Relaxed crystal structures

RbK2Au3As2 (R-3m), relaxed in r2SCAN+rVV10:
{"group": "R-3m", "cell": {"a": 6.089, "c": 20.374}, "sites": [["Rb", "3a", 0, 0, 0], ["K", "6c", 0, 0, 0.4154], ["Au", "9d", 0.5, 0, 0.5], ["As", "6c", 0, 0, 0.2547]]}

K3Ag3As2 (R-3m), relaxed in r2SCAN+rVV10:
{"group": "R-3m", "cell": {"a": 5.91, "c": 21.315}, "sites": [["K", "3a", 0, 0, 0], ["K", "6c", 0, 0, 0.4089], ["Ag", "9d", 0.5, 0, 0.5], ["As", "6c", 0, 0, 0.2557]]}

Cs2KAu3Sb2 (R-3m), relaxed in r2SCAN+rVV10:
{"group": "R-3m", "cell": {"a": 6.615, "c": 22.118}, "sites": [["K", "3a", 0, 0, 0], ["Cs", "6c", 0, 0, 0.4177], ["Au", "9d", 0.5, 0, 0.5], ["Sb", "6c", 0, 0, 0.2504]]}

K3Cu3As2 (R-3m), relaxed in r2SCAN+rVV10:
{"group": "R-3m", "cell": {"a": 5.689, "c": 20.4}, "sites": [["K", "3a", 0, 0, 0], ["K", "6c", 0, 0, 0.4105], ["Cu", "9d", 0.5, 0, 0.5], ["As", "6c", 0, 0, 0.248]]}

KNa2Cu3As2 (R-3m), relaxed in r2SCAN:
{"group": "R-3m", "cell": {"a": 5.314, "c": 20.225}, "sites": [["K", "3a", 0, 0, 0], ["Na", "6c", 0, 0, 0.4134], ["Cu", "9d", 0.5, 0, 0.5], ["As", "6c", 0, 0, 0.2544]]}

K2NaCu3As2 (R-3m), relaxed in r2SCAN:
{"group": "R-3m", "cell": {"a": 5.666, "c": 20.269}, "sites": [["Na", "3a", 0, 0, 0], ["K", "6c", 0, 0, 0.4096], ["Cu", "9d", 0.5, 0, 0.5], ["As", "6c", 0, 0, 0.2491]]}

Rb2KAu3As2 (R-3m), relaxed in r2SCAN+rVV10:
{"group": "R-3m", "cell": {"a": 6.236, "c": 20.504}, "sites": [["K", "3a", 0, 0, 0], ["Rb", "6c", 0, 0, 0.4148], ["Au", "9d", 0.5, 0, 0.5], ["As", "6c", 0, 0, 0.2515]]}

KLi2Cu3As2 (R-3m), relaxed in r2SCAN+rVV10:
{"group": "R-3m", "cell": {"a": 4.977, "c": 21.329}, "sites": [["K", "3a", 0, 0, 0], ["Li", "6c", 0, 0, 0.4282], ["Cu", "9d", 0.5, 0, 0.5], ["As", "6c", 0, 0, 0.2538]]}

KNa2Cu3Sb2 (R-3m), relaxed in r2SCAN:
{"group": "R-3m", "cell": {"a": 5.476, "c": 22.139}, "sites": [["K", "3a", 0, 0, 0], ["Na", "6c", 0, 0, 0.4212], ["Cu", "9d", 0.5, 0, 0.5], ["Sb", "6c", 0, 0, 0.2558]]}

KNa2Ag3Sb2 (R-3m), relaxed in r2SCAN:
{"group": "R-3m", "cell": {"a": 5.802, "c": 22.406}, "sites": [["K", "3a", 0, 0, 0], ["Na", "6c", 0, 0, 0.4142], ["Ag", "9d", 0.5, 0, 0.5], ["Sb", "6c", 0, 0, 0.2629]]}

KNa2Cu3Sb2 (R-3m), relaxed in r2SCAN+rVV10:
{"group": "R-3m", "cell": {"a": 5.445, "c": 21.805}, "sites": [["K", "3a", 0, 0, 0], ["Na", "6c", 0, 0, 0.4204], ["Cu", "9d", 0.5, 0, 0.5], ["Sb", "6c", 0, 0, 0.2572]]}

KNa2Au3Sb2 (R-3m), relaxed in r2SCAN:
{"group": "R-3m", "cell": {"a": 5.877, "c": 21.288}, "sites": [["K", "3a", 0, 0, 0], ["Na", "6c", 0, 0, 0.4222], ["Au", "9d", 0.5, 0, 0.5], ["Sb", "6c", 0, 0, 0.2653]]}

KLi2Cu3As2 (R-3m), relaxed in r2SCAN+rVV10:
{"group": "R-3m", "cell": {"a": 4.184, "c": 27.873}, "sites": [["K", "3a", 0, 0, 0], ["Cu", "3b", 0, 0, 0.5], ["As", "6c", 0, 0, 0.4178], ["Cu", "6c", 0, 0, 0.2363], ["Li", "6c", 0, 0, 0.1272]]}

KLi2Cu3As2 (R-3m), relaxed in r2SCAN+rVV10:
{"group": "R-3m", "cell": {"a": 4.162, "c": 28.243}, "sites": [["K", "3a", 0, 0, 0], ["Cu", "3b", 0, 0, 0.5], ["As", "6c", 0, 0, 0.2418], ["Cu", "6c", 0, 0, 0.4193], ["Li", "6c", 0, 0, 0.1306]]}

KLi2Cu3As2 (R-3m), relaxed in r2SCAN+rVV10:
{"group": "R-3m", "cell": {"a": 4.174, "c": 28.706}, "sites": [["K", "3a", 0, 0, 0], ["Cu", "3b", 0, 0, 0.5], ["As", "6c", 0, 0, 0.42], ["Li", "6c", 0, 0, 0.2077], ["Cu", "6c", 0, 0, 0.1072]]}
